Relaxed surfaces of Ta5Ni13Pd2 (Pmmn)

Miller indices refer to the conventional cell with roughly a = 25.7 Å, b = 4.3 Å, c = 4.6 Å. A slab's termination, or an adsorbate's site, needn't be the most stable one. Unless it was free, the lattice is the bulk crystal's, which may come from another functional.

A (001) slab with Ni4Pd26Ta10 beyond the crystal's formula (56 Ni, 34 Pd and 30 Ta atoms), relaxed in r2SCAN:
120
Lattice="4.2543 0 0 0 25.5773 0 0 0 27.3496" pbc="T T F"
Pd 1.064 0.103 7.27
Pd 1.064 12.686 7.27
Pd 1.064 15.326 7.257
Pd 1.064 17.868 7.279
Pd 1.064 20.498 7.279
Pd 1.064 23.04 7.257
Pd 1.064 2.632 7.464
Pd 1.064 5.14 7.483
Pd 1.064 7.649 7.483
Pd 1.064 10.157 7.464
Pd 3.191 14.011 8.143
Pd 3.191 24.355 8.143
Pd 3.191 19.183 8.17
Ta 3.191 1.355 8.448
Ni 3.191 3.892 8.393
Ni 3.191 8.897 8.393
Ta 3.191 11.434 8.448
Ta 3.191 16.599 8.394
Ta 3.191 21.767 8.394
Ta 3.191 6.394 8.619
Ta 1.064 14.007 9.684
Ta 1.064 19.183 9.735
Ta 1.064 24.359 9.684
Ta 1.064 3.922 9.827
Ta 1.064 8.867 9.827
Ni 1.064 16.645 9.796
Ni 1.064 21.721 9.796
Ni 1.064 1.274 9.946
Ni 1.064 11.514 9.946
Ni 1.064 6.394 10.138
Ni 3.191 15.362 10.526
Ni 3.191 23.004 10.526
Ni 3.191 12.815 10.63
Ni 3.191 17.876 10.58
Ni 3.191 20.49 10.58
Ni 3.191 25.551 10.63
Pd 3.191 2.562 10.747
Pd 3.191 10.227 10.747
Ni 3.191 5.161 10.783
Ni 3.191 7.627 10.783
Pd 1.064 15.318 12.007
Ni 1.064 17.941 11.997
Ni 1.064 20.425 11.997
Pd 1.064 23.048 12.007
Ni 1.064 0.071 12.087
Ni 1.064 12.718 12.087
Ni 1.064 2.597 12.243
Ni 1.064 5.12 12.226
Ni 1.064 7.668 12.226
Ni 1.064 10.192 12.243
Ni 3.191 19.183 12.759
Ni 3.191 14.05 12.86
Ta 3.191 16.681 12.929
Ta 3.191 21.685 12.929
Ni 3.191 24.316 12.86
Ta 3.191 1.211 13.041
Ni 3.191 3.871 12.985
Ni 3.191 8.917 12.985
Ta 3.191 11.578 13.041
Ta 3.191 6.394 13.118
Ta 1.064 19.183 14.232
Ta 1.064 14 14.309
Ta 1.064 24.366 14.309
Ta 1.064 3.892 14.42
Ta 1.064 8.896 14.42
Ni 1.064 16.66 14.364
Ni 1.064 21.706 14.364
Ni 1.064 1.262 14.489
Ni 1.064 11.527 14.489
Ni 1.064 6.394 14.591
Ni 3.191 15.386 15.107
Ni 3.191 17.909 15.124
Ni 3.191 20.457 15.124
Ni 3.191 22.98 15.107
Pd 3.191 2.529 15.343
Pd 3.191 10.259 15.343
Ni 3.191 12.859 15.262
Ni 3.191 25.506 15.262
Ni 3.191 5.152 15.353
Ni 3.191 7.637 15.353
Pd 1.064 15.35 16.603
Ni 1.064 17.95 16.566
Ni 1.064 20.416 16.566
Pd 1.064 23.015 16.603
Ni 1.064 0.026 16.72
Ni 1.064 12.763 16.72
Ni 1.064 2.573 16.823
Ni 1.064 5.088 16.77
Ni 1.064 7.701 16.77
Ni 1.064 10.215 16.823
Ni 3.191 19.183 17.212
Ni 3.191 14.063 17.403
Ni 3.191 24.303 17.403
Ta 3.191 16.711 17.522
Ta 3.191 21.655 17.522
Ni 3.191 3.857 17.554
Ta 3.191 6.394 17.614
Ni 3.191 8.932 17.554
Ta 3.191 1.219 17.666
Ta 3.191 11.57 17.666
Ta 1.064 19.183 18.731
Ta 1.064 14.143 18.902
Ta 1.064 24.223 18.902
Ta 1.064 3.811 18.955
Ta 1.064 8.978 18.955
Ni 1.064 16.68 18.956
Ni 1.064 21.686 18.956
Pd 1.064 1.222 19.207
Pd 1.064 6.394 19.18
Pd 1.064 11.567 19.207
Pd 3.191 15.421 19.886
Pd 3.191 17.929 19.867
Pd 3.191 20.437 19.867
Pd 3.191 22.945 19.886
Pd 3.191 2.537 20.093
Pd 3.191 5.08 20.07
Pd 3.191 7.709 20.07
Pd 3.191 10.252 20.093
Pd 3.191 12.892 20.079
Pd 3.191 25.474 20.079

A (001) slab (78 Ni, 12 Pd and 30 Ta atoms), relaxed in r2SCAN:
120
Lattice="4.2543 0 0 0 25.5773 0 0 0 27.3496" pbc="T T F"
Pd 1.064 15.328 7.364
Pd 1.064 23.038 7.364
Ni 1.064 0.099 7.581
Ni 1.064 12.69 7.581
Ni 1.064 17.961 7.564
Ni 1.064 20.405 7.564
Ni 1.064 2.628 7.73
Ni 1.064 5.134 7.749
Ni 1.064 7.655 7.749
Ni 1.064 10.161 7.73
Ni 3.191 14.008 8.239
Ni 3.191 19.183 8.185
Ni 3.191 24.358 8.239
Ni 3.191 3.867 8.285
Ni 3.191 8.921 8.285
Ta 3.191 16.669 8.387
Ta 3.191 21.697 8.387
Ta 3.191 1.269 8.454
Ta 3.191 11.519 8.454
Ta 3.191 6.394 8.598
Ta 1.064 13.998 9.663
Ta 1.064 19.183 9.692
Ta 1.064 24.367 9.663
Ta 1.064 3.912 9.83
Ta 1.064 8.877 9.83
Ni 1.064 16.648 9.807
Ni 1.064 21.718 9.807
Ni 1.064 1.274 9.939
Ni 1.064 11.514 9.939
Ni 1.064 6.394 10.098
Ni 3.191 15.369 10.504
Ni 3.191 22.997 10.504
Ni 3.191 12.844 10.643
Ni 3.191 17.896 10.578
Ni 3.191 20.47 10.578
Ni 3.191 25.522 10.643
Pd 3.191 2.554 10.746
Pd 3.191 10.235 10.746
Ni 3.191 5.164 10.795
Ni 3.191 7.625 10.795
Pd 1.064 15.316 12.004
Ni 1.064 17.94 12.003
Ni 1.064 20.426 12.003
Pd 1.064 23.05 12.004
Ni 1.064 0.075 12.094
Ni 1.064 12.714 12.094
Ni 1.064 2.598 12.248
Ni 1.064 5.123 12.224
Ni 1.064 7.666 12.224
Ni 1.064 10.191 12.248
Ni 3.191 19.183 12.753
Ni 3.191 14.054 12.854
Ta 3.191 16.682 12.921
Ta 3.191 21.684 12.921
Ni 3.191 24.312 12.854
Ta 3.191 1.21 13.037
Ni 3.191 3.87 12.978
Ni 3.191 8.918 12.978
Ta 3.191 11.578 13.037
Ta 3.191 6.394 13.115
Ta 1.064 19.183 14.234
Ta 1.064 13.999 14.313
Ta 1.064 24.367 14.313
Ta 1.064 3.894 14.429
Ta 1.064 8.895 14.429
Ni 1.064 16.659 14.372
Ni 1.064 21.707 14.372
Ni 1.064 1.266 14.496
Ni 1.064 11.523 14.496
Ni 1.064 6.394 14.596
Ni 3.191 15.386 15.102
Ni 3.191 17.912 15.126
Ni 3.191 20.454 15.126
Ni 3.191 22.98 15.102
Pd 3.191 2.528 15.345
Ni 3.191 5.152 15.346
Ni 3.191 7.637 15.346
Pd 3.191 10.261 15.345
Ni 3.191 12.864 15.256
Ni 3.191 25.502 15.256
Pd 1.064 15.343 16.603
Ni 1.064 17.952 16.555
Ni 1.064 20.414 16.555
Pd 1.064 23.023 16.603
Ni 1.064 0.055 16.707
Ni 1.064 12.733 16.707
Ni 1.064 2.58 16.845
Ni 1.064 5.108 16.772
Ni 1.064 7.681 16.772
Ni 1.064 10.209 16.845
Ni 3.191 19.183 17.251
Ni 3.191 14.063 17.411
Ni 3.191 24.303 17.411
Ni 3.191 3.859 17.542
Ni 3.191 8.929 17.542
Ta 3.191 16.7 17.52
Ta 3.191 21.666 17.52
Ta 3.191 1.21 17.687
Ta 3.191 6.394 17.657
Ta 3.191 11.579 17.687
Ta 1.064 19.183 18.752
Ta 1.064 14.058 18.895
Ta 1.064 24.308 18.895
Ta 1.064 3.88 18.962
Ta 1.064 8.909 18.962
Ni 1.064 1.219 19.111
Ni 1.064 11.569 19.111
Ni 1.064 16.656 19.064
Ni 1.064 21.71 19.064
Ni 1.064 6.394 19.165
Ni 3.191 15.417 19.62
Ni 3.191 17.922 19.601
Ni 3.191 20.444 19.601
Ni 3.191 22.949 19.62
Ni 3.191 5.172 19.786
Ni 3.191 7.616 19.786
Ni 3.191 12.887 19.769
Ni 3.191 25.479 19.769
Pd 3.191 2.54 19.986
Pd 3.191 10.249 19.986

A (001) slab with Pd2 beyond the crystal's formula (78 Ni, 14 Pd and 30 Ta atoms), relaxed in r2SCAN:
122
Lattice="4.2543 0 0 0 25.5773 0 0 0 29.9565" pbc="T T F"
Pd 3.191 2.531 7.581
Pd 1.064 15.328 8.668
Pd 1.064 23.022 8.665
Ni 1.064 0.102 8.847
Ni 1.064 12.693 8.884
Ni 1.064 17.958 8.87
Ni 1.064 20.395 8.868
Ni 1.064 2.652 9.022
Ni 1.064 5.143 9.049
Ni 1.064 7.664 9.04
Ni 1.064 10.163 9.029
Ni 3.191 14.009 9.541
Ni 3.191 19.175 9.491
Ni 3.191 24.339 9.529
Ni 3.191 3.903 9.64
Ni 3.191 8.931 9.58
Ta 3.191 1.217 9.75
Ta 3.191 16.666 9.694
Ta 3.191 21.682 9.695
Ta 3.191 11.523 9.754
Ta 3.191 6.416 9.89
Ta 1.064 13.999 10.967
Ta 1.064 19.18 11
Ta 1.064 24.366 10.956
Ta 1.064 8.883 11.128
Ni 1.064 16.647 11.114
Ni 1.064 21.711 11.115
Ni 1.064 1.275 11.243
Ta 1.064 3.918 11.165
Ni 1.064 11.516 11.243
Ni 1.064 6.4 11.386
Ni 3.191 15.367 11.81
Ni 3.191 22.988 11.807
Ni 3.191 12.844 11.947
Ni 3.191 17.892 11.887
Ni 3.191 20.463 11.888
Pd 3.191 2.54 12.047
Pd 3.191 10.236 12.047
Ni 3.191 25.499 11.964
Ni 3.191 5.16 12.078
Ni 3.191 7.625 12.089
Pd 1.064 15.317 13.31
Ni 1.064 17.94 13.311
Ni 1.064 20.425 13.313
Pd 1.064 23.049 13.307
Ni 1.064 0.073 13.399
Ni 1.064 12.716 13.398
Ni 1.064 2.598 13.546
Ni 1.064 5.131 13.52
Ni 1.064 7.669 13.519
Ni 1.064 10.194 13.548
Ni 3.191 19.181 14.064
Ni 3.191 14.055 14.159
Ta 3.191 16.681 14.23
Ta 3.191 21.682 14.23
Ni 3.191 24.304 14.166
Ta 3.191 1.206 14.341
Ni 3.191 3.872 14.273
Ni 3.191 8.918 14.276
Ta 3.191 11.579 14.339
Ta 3.191 6.395 14.412
Ta 1.064 19.182 15.544
Ta 1.064 13.998 15.618
Ta 1.064 24.371 15.616
Ta 1.064 3.896 15.727
Ta 1.064 8.896 15.727
Ni 1.064 16.659 15.68
Ni 1.064 21.705 15.684
Ni 1.064 1.273 15.79
Ni 1.064 11.523 15.798
Ni 1.064 6.396 15.893
Ni 3.191 15.383 16.408
Ni 3.191 17.909 16.437
Ni 3.191 20.447 16.437
Ni 3.191 22.979 16.41
Pd 3.191 2.528 16.649
Ni 3.191 5.153 16.643
Ni 3.191 7.638 16.645
Pd 3.191 10.26 16.646
Ni 3.191 12.862 16.558
Ni 3.191 25.505 16.558
Pd 1.064 15.342 17.909
Ni 1.064 17.952 17.867
Ni 1.064 20.418 17.879
Pd 1.064 23.038 17.909
Ni 1.064 0.078 17.993
Ni 1.064 12.734 18.01
Ni 1.064 2.589 18.149
Ni 1.064 5.114 18.069
Ni 1.064 7.685 18.07
Ni 1.064 10.21 18.146
Ni 3.191 19.177 18.57
Ni 3.191 14.061 18.714
Ni 3.191 24.302 18.713
Ni 3.191 3.866 18.841
Ni 3.191 8.931 18.842
Ta 3.191 16.694 18.829
Ta 3.191 21.659 18.791
Ta 3.191 1.212 19.001
Ta 3.191 6.397 18.957
Ta 3.191 11.579 18.99
Ta 1.064 19.161 20.066
Ta 1.064 14.055 20.203
Ta 1.064 24.36 20.207
Ta 1.064 3.895 20.262
Ta 1.064 8.912 20.263
Ni 1.064 21.674 20.317
Ni 1.064 1.238 20.427
Ni 1.064 11.568 20.415
Ni 1.064 16.647 20.376
Ni 1.064 6.403 20.465
Ni 3.191 15.414 20.928
Ni 3.191 17.914 20.917
Ni 3.191 20.434 20.908
Ni 3.191 22.925 20.934
Ni 3.191 5.183 21.088
Ni 3.191 7.619 21.087
Ni 3.191 12.884 21.072
Ni 3.191 25.475 21.11
Pd 3.191 2.556 21.292
Pd 3.191 10.249 21.288
Pd 1.064 23.047 22.375

A (001) slab with Ni15Ta5 beyond the crystal's formula (80 Ni, 10 Pd and 30 Ta atoms), relaxed in r2SCAN:
120
Lattice="4.2543 0 0 0 25.5773 0 0 0 27.3496" pbc="T T F"
Pd 1.064 15.357 7.375
Ni 1.064 0.015 7.596
Ni 1.064 12.708 7.582
Ni 1.064 18.005 7.573
Ni 1.064 20.482 7.601
Ni 1.064 23.048 7.594
Ni 1.064 2.596 7.712
Ni 1.064 5.122 7.725
Ni 1.064 7.656 7.733
Ni 1.064 10.171 7.723
Ni 3.191 14.027 8.241
Ni 3.191 19.218 8.204
Ni 3.191 24.307 8.201
Ni 3.191 3.849 8.263
Ni 3.191 8.924 8.275
Ta 3.191 1.235 8.433
Ta 3.191 11.532 8.45
Ta 3.191 16.702 8.396
Ta 3.191 21.761 8.414
Ta 3.191 6.387 8.574
Ta 1.064 14.01 9.666
Ta 1.064 19.199 9.709
Ta 1.064 24.332 9.676
Ta 1.064 3.899 9.804
Ta 1.064 8.88 9.816
Ni 1.064 16.664 9.814
Ni 1.064 21.721 9.839
Ni 1.064 1.259 9.922
Ni 1.064 11.523 9.933
Ni 1.064 6.391 10.07
Ni 3.191 15.382 10.507
Ni 3.191 12.852 10.642
Ni 3.191 17.908 10.594
Ni 3.191 20.476 10.608
Ni 3.191 23.002 10.56
Ni 3.191 25.519 10.639
Pd 3.191 2.544 10.72
Pd 3.191 10.238 10.737
Ni 3.191 5.158 10.766
Ni 3.191 7.623 10.772
Pd 1.064 15.322 12.009
Ni 1.064 17.944 12.02
Ni 1.064 20.424 12.03
Pd 1.064 23.042 12.04
Ni 1.064 0.066 12.094
Ni 1.064 12.719 12.093
Ni 1.064 2.593 12.224
Ni 1.064 5.123 12.195
Ni 1.064 7.668 12.202
Ni 1.064 10.195 12.238
Ni 3.191 19.182 12.776
Ni 3.191 3.871 12.945
Ni 3.191 14.056 12.857
Ta 3.191 16.683 12.935
Ta 3.191 21.68 12.949
Ni 3.191 24.312 12.868
Ta 3.191 1.208 13.019
Ni 3.191 8.918 12.963
Ta 3.191 11.579 13.033
Ta 3.191 6.394 13.091
Ta 1.064 13.998 14.317
Ta 1.064 19.183 14.259
Ta 1.064 24.369 14.331
Ta 1.064 3.897 14.4
Ta 1.064 8.894 14.414
Ni 1.064 16.66 14.386
Ni 1.064 21.706 14.405
Ni 1.064 1.265 14.481
Ni 1.064 11.521 14.493
Ni 1.064 6.395 14.574
Ni 3.191 15.383 15.112
Ni 3.191 17.91 15.148
Ni 3.191 22.985 15.126
Ni 3.191 20.455 15.155
Pd 3.191 2.535 15.309
Ni 3.191 5.154 15.32
Ni 3.191 7.633 15.329
Pd 3.191 10.255 15.341
Ni 3.191 12.858 15.256
Ni 3.191 25.512 15.256
Pd 1.064 15.339 16.613
Ni 1.064 17.954 16.578
Ni 1.064 20.419 16.583
Pd 1.064 23.033 16.629
Ni 1.064 0.059 16.711
Ni 1.064 5.101 16.741
Ni 1.064 12.726 16.708
Ni 1.064 2.576 16.79
Ni 1.064 7.669 16.756
Ni 1.064 10.195 16.843
Ni 3.191 19.186 17.279
Ni 3.191 14.054 17.417
Ni 3.191 24.318 17.427
Ni 3.191 3.856 17.511
Ni 3.191 8.913 17.535
Ta 3.191 16.698 17.533
Ta 3.191 21.678 17.546
Ta 3.191 6.378 17.64
Ta 3.191 1.245 17.673
Ta 3.191 11.567 17.684
Ta 1.064 19.19 18.776
Ta 1.064 3.816 18.935
Ta 1.064 14.045 18.9
Ta 1.064 24.342 18.917
Ta 1.064 8.875 18.953
Ni 1.064 1.271 19.148
Ni 1.064 6.359 19.146
Ni 1.064 11.55 19.109
Ni 1.064 16.653 19.075
Ni 1.064 21.729 19.087
Ni 3.191 15.407 19.627
Ni 3.191 17.921 19.616
Ni 3.191 20.456 19.624
Ni 3.191 22.982 19.638
Ni 3.191 5.096 19.748
Ni 3.191 2.529 19.756
Ni 3.191 7.573 19.777
Ni 3.191 12.869 19.768
Ni 3.191 25.562 19.753
Pd 3.191 10.22 19.974

A (001) slab with Ni2Pd2 beyond the crystal's formula (80 Ni, 14 Pd and 30 Ta atoms), relaxed in r2SCAN:
124
Lattice="4.2543 0 0 0 25.5773 0 0 0 30.0777" pbc="T T F"
Pd 3.191 2.601 7.566
Ni 3.191 25.559 7.723
Pd 1.064 15.339 8.73
Pd 1.064 23.027 8.719
Ni 1.064 0.056 8.914
Ni 1.064 12.704 8.942
Ni 1.064 17.966 8.936
Ni 1.064 20.401 8.937
Ni 1.064 2.667 9.044
Ni 1.064 5.163 9.097
Ni 1.064 7.679 9.093
Ni 1.064 10.176 9.085
Ni 3.191 8.945 9.634
Ni 3.191 14.019 9.604
Ni 3.191 19.178 9.562
Ni 3.191 3.934 9.695
Ni 3.191 24.278 9.665
Ta 3.191 1.26 9.758
Ta 3.191 11.533 9.812
Ta 3.191 16.673 9.758
Ta 3.191 21.688 9.763
Ta 3.191 6.432 9.945
Ta 1.064 14.005 11.028
Ta 1.064 19.182 11.069
Ta 1.064 24.358 11.059
Ta 1.064 3.919 11.204
Ta 1.064 8.89 11.183
Ni 1.064 16.651 11.179
Ni 1.064 21.706 11.183
Ni 1.064 1.272 11.283
Ni 1.064 11.522 11.298
Ni 1.064 6.41 11.441
Ni 3.191 15.371 11.873
Ni 3.191 22.988 11.885
Ni 3.191 12.85 12.007
Ni 3.191 17.894 11.955
Ni 3.191 20.464 11.96
Ni 3.191 25.514 12.023
Pd 3.191 2.549 12.1
Ni 3.191 5.168 12.129
Ni 3.191 7.634 12.146
Pd 3.191 10.243 12.105
Pd 1.064 15.317 13.373
Ni 1.064 17.938 13.38
Ni 1.064 20.418 13.385
Pd 1.064 23.036 13.388
Ni 1.064 0.072 13.46
Ni 1.064 12.717 13.458
Ni 1.064 2.598 13.596
Ni 1.064 5.134 13.568
Ni 1.064 7.673 13.574
Ni 1.064 10.197 13.605
Ni 3.191 19.177 14.133
Ni 3.191 14.055 14.22
Ni 3.191 24.306 14.224
Ni 3.191 3.878 14.317
Ni 3.191 8.922 14.332
Ta 3.191 16.679 14.295
Ta 3.191 21.677 14.306
Ta 3.191 1.21 14.392
Ta 3.191 11.581 14.398
Ta 3.191 6.399 14.462
Ta 1.064 19.178 15.615
Ta 1.064 13.997 15.679
Ni 1.064 16.655 15.746
Ta 1.064 24.367 15.685
Ta 1.064 3.9 15.772
Ta 1.064 8.899 15.783
Ni 1.064 21.699 15.761
Ni 1.064 1.271 15.854
Ni 1.064 6.4 15.945
Ni 1.064 11.522 15.858
Ni 3.191 15.38 16.472
Ni 3.191 17.904 16.504
Ni 3.191 20.444 16.509
Ni 3.191 22.98 16.481
Ni 3.191 12.86 16.62
Ni 3.191 25.506 16.617
Pd 3.191 2.541 16.69
Ni 3.191 5.159 16.692
Ni 3.191 7.64 16.698
Pd 3.191 10.261 16.705
Ni 1.064 17.943 17.932
Ni 1.064 20.409 17.949
Pd 1.064 15.334 17.973
Pd 1.064 23.028 17.977
Ni 1.064 0.063 18.055
Ni 1.064 5.113 18.118
Ni 1.064 7.683 18.123
Ni 1.064 12.728 18.071
Ni 1.064 2.59 18.192
Ni 1.064 10.206 18.204
Ni 3.191 19.168 18.636
Ni 3.191 14.055 18.779
Ni 3.191 24.305 18.794
Ni 3.191 3.872 18.895
Ni 3.191 8.926 18.899
Ta 3.191 16.687 18.895
Ta 3.191 21.659 18.873
Ta 3.191 1.219 19.018
Ta 3.191 6.395 19.008
Ta 3.191 11.572 19.05
Ta 1.064 19.145 20.133
Ta 1.064 3.889 20.315
Ta 1.064 8.904 20.32
Ta 1.064 14.044 20.265
Ta 1.064 24.317 20.32
Ni 1.064 1.299 20.412
Ni 1.064 16.632 20.444
Ni 1.064 21.644 20.382
Ni 1.064 6.399 20.516
Ni 1.064 11.558 20.474
Ni 3.191 15.401 20.993
Ni 3.191 17.899 20.984
Ni 3.191 20.414 20.981
Ni 3.191 22.91 21.034
Ni 3.191 5.176 21.14
Ni 3.191 7.611 21.141
Ni 3.191 12.874 21.135
Ni 3.191 25.521 21.164
Pd 3.191 10.238 21.347
Pd 3.191 2.55 21.358
Ni 1.064 0.018 22.355
Pd 1.064 22.976 22.512

A (001) slab with Ni2 beyond the crystal's formula (80 Ni, 12 Pd and 30 Ta atoms), relaxed in r2SCAN:
122
Lattice="4.2543 0 0 0 25.5773 0 0 0 29.9346" pbc="T T F"
Ni 3.191 5.412 7.832
Pd 1.064 15.327 8.653
Pd 1.064 23.039 8.655
Ni 1.064 0.097 8.867
Ni 1.064 12.688 8.87
Ni 1.064 17.963 8.85
Ni 1.064 20.404 8.851
Ni 1.064 2.621 9.018
Ni 1.064 5.101 8.999
Ni 1.064 7.62 8.974
Ni 1.064 10.161 9.01
Ni 3.191 8.931 9.533
Ni 3.191 14.008 9.526
Ni 3.191 19.183 9.471
Ni 3.191 24.356 9.526
Ni 3.191 3.856 9.584
Ta 3.191 1.264 9.74
Ta 3.191 11.525 9.746
Ta 3.191 16.668 9.674
Ta 3.191 21.698 9.675
Ta 3.191 6.455 9.916
Ta 1.064 13.993 10.951
Ta 1.064 19.183 10.979
Ta 1.064 24.369 10.953
Ta 1.064 3.912 11.144
Ta 1.064 8.867 11.093
Ni 1.064 16.646 11.093
Ni 1.064 21.72 11.095
Ni 1.064 1.276 11.221
Ni 1.064 11.509 11.233
Ni 1.064 6.391 11.425
Ni 3.191 15.367 11.791
Ni 3.191 22.999 11.794
Ni 3.191 12.84 11.935
Ni 3.191 17.895 11.862
Ni 3.191 20.471 11.864
Ni 3.191 25.528 11.931
Pd 3.191 2.562 12.028
Pd 3.191 10.226 12.032
Ni 3.191 5.166 12.109
Ni 3.191 7.639 12.131
Pd 1.064 15.31 13.29
Ni 1.064 17.937 13.286
Ni 1.064 20.429 13.288
Pd 1.064 23.053 13.293
Ni 1.064 0.076 13.384
Ni 1.064 12.712 13.387
Ni 1.064 2.595 13.538
Ni 1.064 5.123 13.532
Ni 1.064 7.673 13.531
Ni 1.064 10.188 13.537
Ni 3.191 19.183 14.034
Ni 3.191 14.052 14.148
Ni 3.191 24.313 14.147
Ta 3.191 16.678 14.204
Ta 3.191 21.687 14.208
Ta 3.191 1.21 14.329
Ni 3.191 3.866 14.275
Ni 3.191 8.927 14.283
Ta 3.191 11.575 14.325
Ta 3.191 6.395 14.424
Ta 1.064 19.182 15.511
Ta 1.064 14.002 15.609
Ta 1.064 24.367 15.606
Ta 1.064 3.89 15.727
Ta 1.064 8.899 15.731
Ni 1.064 16.65 15.651
Ni 1.064 21.711 15.66
Ni 1.064 1.264 15.787
Ni 1.064 11.525 15.786
Ni 1.064 6.395 15.901
Ni 3.191 15.389 16.398
Ni 3.191 17.904 16.403
Ni 3.191 20.454 16.402
Ni 3.191 22.982 16.397
Ni 3.191 12.865 16.547
Pd 3.191 2.525 16.641
Ni 3.191 5.149 16.647
Ni 3.191 7.64 16.649
Pd 3.191 10.267 16.644
Ni 3.191 25.502 16.551
Ni 1.064 17.938 17.804
Ni 1.064 20.412 17.826
Pd 1.064 15.351 17.903
Pd 1.064 23.016 17.906
Ni 1.064 0.05 18.003
Ni 1.064 12.737 18
Ni 1.064 2.579 18.141
Ni 1.064 5.106 18.071
Ni 1.064 7.682 18.073
Ni 1.064 10.211 18.144
Ni 3.191 19.186 18.509
Ni 3.191 14.068 18.701
Ni 3.191 24.301 18.714
Ni 3.191 3.857 18.84
Ni 3.191 8.932 18.841
Ta 3.191 16.711 18.842
Ta 3.191 21.665 18.79
Ta 3.191 1.208 18.982
Ta 3.191 6.394 18.956
Ta 3.191 11.584 18.984
Ta 1.064 19.123 20.018
Ta 1.064 14.052 20.189
Ta 1.064 24.313 20.195
Ta 1.064 3.879 20.26
Ta 1.064 8.909 20.261
Ni 1.064 1.221 20.408
Ni 1.064 11.569 20.409
Ni 1.064 16.646 20.401
Ni 1.064 21.722 20.35
Ni 1.064 6.394 20.464
Ni 3.191 15.416 20.924
Ni 3.191 20.476 20.936
Ni 3.191 22.956 20.917
Ni 3.191 17.958 20.961
Ni 3.191 5.173 21.084
Ni 3.191 7.615 21.084
Ni 3.191 12.889 21.064
Ni 3.191 25.48 21.068
Pd 3.191 2.538 21.28
Pd 3.191 10.25 21.281
Ni 1.064 20.165 22.103
